Relaxed structures: La8As3Se5

One point defect at a time was put into La8As3Se5: Se vacancy (site 1 of 3); La vacancy (next to 2 As and 4 Se). The perfect cell has 32 atoms. Its lattice was held, and the atoms relaxed.

La8As3Se5 (R-3m), relaxed in r2SCAN:
{"group": "R-3m", "cell": {"a": 8.685, "c": 21.305}, "sites": [["As", "9d", 0, 0.5, 0.5], ["La", "6c", 0, 0, 0.247], ["La", "18h", 0.0047, 0.5024, 0.7523], ["Se", "3a", 0, 0, 0], ["Se", "3b", 0, 0, 0.5], ["Se", "9e", 0, 0.5, 0]]}

La8As3Se5 (R-3m), relaxed in PBEsol:
{"group": "R-3m", "cell": {"a": 8.566, "c": 20.969}, "sites": [["As", "9d", 0, 0.5, 0.5], ["La", "6c", 0, 0, 0.2478], ["La", "18h", 0.0034, 0.5017, 0.7516], ["Se", "3a", 0, 0, 0], ["Se", "3b", 0, 0, 0.5], ["Se", "9e", 0, 0.5, 0]]}

A neutral Se vacancy (site 1 of 3) in La8As3Se5 (R-3m), 32-atom cell, relaxed in r2SCAN:
{"group": "R-3m", "cell": {"a": 8.685, "c": 42.61}, "sites": [["As", "18h", 0.0002, 0.5001, 0.7497], ["La", "6c", 0, 0, 0.123], ["La", "6c", 0, 0, 0.376], ["La", "18h", 0.0023, 0.5012, 0.6243], ["La", "18h", 0.0032, 0.5016, 0.1234], ["Se", "3b", 0, 0, 0.5], ["Se", "6c", 0, 0, 0.2508], ["Se", "9d", 0, 0.5, 0.5], ["Se", "9e", 0, 0.5, 0]]}

A neutral Se vacancy (site 1 of 3) in La8As3Se5 (R-3m), 32-atom cell, relaxed in PBEsol:
{"group": "R-3m", "cell": {"a": 8.566, "c": 41.939}, "sites": [["As", "18h", 0.0004, 0.5002, 0.7497], ["La", "6c", 0, 0, 0.1235], ["La", "6c", 0, 0, 0.3756], ["La", "18h", 0.001, 0.5005, 0.6244], ["La", "18h", 0.0023, 0.5011, 0.1237], ["Se", "3b", 0, 0, 0.5], ["Se", "6c", 0, 0, 0.2509], ["Se", "9d", 0, 0.5, 0.5], ["Se", "9e", 0, 0.5, 0]]}

A neutral La vacancy (next to 2 As and 4 Se) in La8As3Se5 (R-3m), 32-atom cell, relaxed in r2SCAN:
31
Lattice="-4.3427 7.5218 0 4.3427 7.5218 0 -4.3427 2.5073 -14.2032" pbc="T T T"
La -4.341 4.981 -12.379
La -6.54 8.791 -12.375
La -2.142 8.791 -12.379
La -4.343 12.536 -12.363
Se -4.352 7.527 -10.645
As -6.51 11.267 -10.647
As -2.17 11.282 -10.647
As -4.328 15.048 -10.647
La -2.144 6.252 -8.943
La -0.016 10.038 -8.895
La -4.323 10.069 -8.883
La -2.196 13.753 -8.883
Se -4.291 5.041 -7.131
Se -0.03 5.032 -7.117
Se -2.169 8.717 -7.131
Se -6.512 8.774 -7.098
La -2.138 3.77 -5.281
La -4.351 7.527 -5.262
La 0.009 7.488 -5.281
As -2.17 6.267 -3.561
As -0.055 2.48 -3.517
As 2.167 6.33 -3.517
Se 0.028 10.013 -3.539
La 0.028 4.999 -1.89
La -2.209 8.788 -1.871
La -0.03 12.563 -1.871
La 2.189 8.765 -1.787
Se -2.176 3.783 -0.002
Se -4.328 7.513 -0.004
Se -0.021 7.515 -0.002
Se -2.17 11.282 -0.006

A neutral La vacancy (next to 2 As and 4 Se) in La8As3Se5 (R-3m), 32-atom cell, relaxed in PBEsol:
31
Lattice="-4.2832 7.4187 0 4.2832 7.4187 0 -4.2832 2.4729 -13.9796" pbc="T T T"
La -4.282 4.921 -12.196
La -6.444 8.666 -12.194
La -2.12 8.666 -12.196
La -4.283 12.365 -12.184
Se -4.292 7.424 -10.477
As -6.422 11.115 -10.479
As -2.141 11.128 -10.481
As -4.27 14.841 -10.479
La -2.12 6.17 -8.788
La -4.266 9.923 -8.737
La -0.014 9.9 -8.746
La -2.16 13.57 -8.737
Se -2.14 1.235 -6.986
Se -4.246 4.964 -7.006
Se -0.017 4.955 -6.995
Se -2.139 8.614 -7.006
La -2.114 3.716 -5.207
La -4.29 7.423 -5.191
La 0.008 7.392 -5.207
As -0.041 2.452 -3.473
As -2.14 6.182 -3.503
As 2.139 6.228 -3.473
Se 0.017 9.882 -3.495
La 0.023 4.932 -1.84
La 2.156 8.647 -1.758
La -2.17 8.668 -1.826
La -0.025 12.383 -1.826
Se -2.145 3.727 -0.006
Se -4.27 7.411 -0.006
Se -0.017 7.413 -0.006
Se -2.141 11.128 -0.006
